Relaxed point defects in Cu4ZnP10 (R3m)

Each is one defect in a periodic cell, named by the atoms that it adds and removes. Nearby atoms may have rearranged, and its site needn't be the most stable one. Unless it was free, the lattice is the bulk crystal's, which may come from another functional.

P in place of one Zn atom (Cu16P41Zn3, charge +2, atomic moments summing to 0.7 μB), loosely relaxed in r2SCAN:
60
Lattice="0 8.4841 6.0131 7.3475 -4.2421 6.0131 7.3475 4.2421 -6.0131" pbc="T T T"
Cu 5.905 3.396 -2.092
Cu 8.732 3.44 -2.057
Cu 7.358 5.915 -2.093
P 3.722 0.173 -0.016
P 10.979 0.177 -0.011
P 2.01 3.131 -0.003
P 12.684 3.129 -0.011
P 5.641 9.419 -0.003
P 9.058 9.416 -0.016
P 5.59 3.224 0.112
P 9.078 3.242 0.135
P 7.35 6.273 0.112
P 1.89 1.077 0.769
P 5.571 1.1 0.798
P 9.148 1.103 0.825
P 12.833 1.074 0.76
P 3.736 4.251 0.821
P 10.966 4.251 0.825
P 9.181 7.349 0.796
P 5.531 7.362 0.819
P 7.359 10.552 0.768
P 7.34 4.243 1.548
P 1.934 1.132 2.951
P 12.769 1.112 2.956
P 5.572 1.196 2.992
P 9.118 1.212 3.007
P 3.787 4.211 3.001
P 10.856 4.222 3.007
P 5.594 7.339 2.999
P 9.096 7.304 2.991
P 7.332 10.481 2.95
Cu 7.345 2.653 3.51
Cu 8.723 5.04 3.51
Cu 5.943 5.052 3.516
P 3.726 2.129 3.713
P 10.999 2.133 3.715
P 7.365 8.432 3.715
Cu 5.794 -0.861 3.828
Cu 8.882 -0.863 3.846
Cu 2.14 5.449 3.827
Cu 12.537 5.465 3.846
Cu 3.698 8.145 3.827
Cu 10.988 8.14 3.828
P 7.353 2.299 5.851
P 5.669 5.211 5.863
P 9.032 5.208 5.85
Cu 3.692 2.118 5.991
Cu 11.023 2.117 5.997
Cu 7.357 8.469 5.994
Zn 7.346 0.045 6.425
Zn 3.709 6.341 6.417
Zn 10.981 6.34 6.424
P 5.552 3.195 6.738
P 9.164 3.192 6.725
P 7.356 6.319 6.738
P 5.549 3.234 8.929
P 9.138 3.207 8.925
P 7.321 6.302 8.93
P 7.361 4.232 9.67
Cu 7.351 4.241 11.983

Zn in place of one Cu atom (Cu31P80Zn9, charge +1), relaxed in r2SCAN:
120
Lattice="14.695 0 0 7.3475 -12.7262 0 7.3475 -4.2421 -12.0262" pbc="T T T"
Zn 14.718 -12.738 -11.541
Zn 22.041 -12.722 -11.498
Zn 11.019 -6.36 -11.499
Zn 18.379 -6.368 -11.505
P 25.724 -12.748 -11.276
P 12.887 -9.533 -11.273
P 16.56 -15.895 -11.241
P 20.187 -15.894 -11.232
P 23.91 -15.896 -11.239
P 27.536 -15.895 -11.24
P 18.376 -12.748 -11.249
P 16.516 -9.534 -11.241
P 20.231 -9.531 -11.24
P 23.86 -9.529 -11.239
P 14.702 -6.383 -11.249
P 22.044 -6.381 -11.249
P 16.603 -15.887 -9.058
P 20.154 -15.881 -9.052
P 23.94 -15.886 -9.056
P 27.512 -15.872 -9.061
P 18.379 -12.795 -9.063
P 25.637 -12.826 -9.085
P 16.473 -9.534 -9.06
P 20.266 -9.518 -9.059
P 23.815 -9.51 -9.055
P 12.911 -9.427 -9.086
P 14.698 -6.424 -9.062
P 22.044 -6.426 -9.064
P 25.723 -14.87 -8.303
P 18.375 -14.847 -8.31
P 14.718 -8.473 -8.301
P 22.036 -8.477 -8.307
Cu 14.711 -15.094 -8.207
Cu 22.049 -15.098 -8.2
Zn 12.676 -11.559 -8.23
Cu 16.744 -11.56 -8.212
Cu 20 -11.545 -8.212
Cu 24.063 -11.537 -8.195
Cu 11.006 -8.712 -8.192
Cu 18.367 -8.744 -8.204
Cu 8.978 -5.186 -8.212
Cu 13.07 -5.184 -8.206
Cu 16.326 -5.186 -8.206
Cu 20.422 -5.175 -8.208
Cu 18.372 -14.844 -6.023
Cu 25.714 -14.847 -6.018
P 14.705 -14.708 -6.025
P 22.045 -14.708 -6.017
P 16.414 -11.743 -6.031
P 20.32 -11.737 -6.03
P 23.759 -11.734 -6.006
Cu 14.696 -8.476 -6.016
Cu 22.04 -8.477 -6.022
P 11.023 -8.342 -6.003
P 18.37 -8.346 -6.021
P 9.306 -5.367 -6.032
P 12.744 -5.369 -6.023
P 16.643 -5.367 -6.023
P 20.089 -5.371 -6.025
P 12.95 -11.723 -5.923
Zn 18.37 -10.603 -5.499
Zn 7.351 -4.246 -5.498
Zn 14.693 -4.237 -5.48
Zn 10.975 -10.576 -5.413
P 12.881 -13.8 -5.213
P 16.517 -13.777 -5.222
P 20.227 -13.773 -5.225
P 23.86 -13.778 -5.217
P 14.712 -10.612 -5.224
P 22.032 -10.617 -5.233
P 9.199 -7.403 -5.224
P 12.843 -7.405 -5.217
P 16.557 -7.407 -5.225
P 20.185 -7.41 -5.227
P 11.023 -4.258 -5.234
P 18.368 -4.263 -5.233
P 12.922 -13.76 -3.033
P 16.479 -13.76 -3.041
P 20.272 -13.764 -3.043
P 23.822 -13.756 -3.038
P 14.696 -10.671 -3.039
P 22.046 -10.674 -3.048
P 9.252 -7.398 -3.043
P 12.801 -7.395 -3.037
P 16.591 -7.394 -3.043
P 20.146 -7.395 -3.046
P 11.027 -4.308 -3.048
P 18.365 -4.305 -3.047
P 14.703 -12.726 -2.293
P 22.043 -12.725 -2.293
P 11.024 -6.359 -2.292
P 18.368 -6.359 -2.3
Cu 11.024 -12.975 -2.19
Cu 18.377 -12.98 -2.19
Cu 8.986 -9.431 -2.21
Cu 13.067 -9.425 -2.194
Cu 16.325 -9.423 -2.199
Cu 20.419 -9.424 -2.201
Cu 7.351 -6.619 -2.197
Cu 14.697 -6.611 -2.188
Cu 5.302 -3.066 -2.198
Cu 9.399 -3.064 -2.195
Cu 12.656 -3.066 -2.2
Cu 16.74 -3.061 -2.193
Cu 7.352 -12.721 -0.006
Cu 14.698 -12.721 -0.004
P 11.029 -12.592 -0.005
P 18.376 -12.593 -0.006
P 9.318 -9.621 -0.031
P 12.75 -9.615 -0.009
P 16.646 -9.613 -0.017
P 20.102 -9.619 -0.017
Cu 11.025 -6.362 -0.006
Cu 18.367 -6.359 -0.012
P 7.36 -6.233 -0.014
P 14.701 -6.227 -0.004
P 9.074 -3.253 -0.011
P 12.981 -3.252 -0.02
P 5.628 -3.243 -0.016
P 16.418 -3.249 -0.009
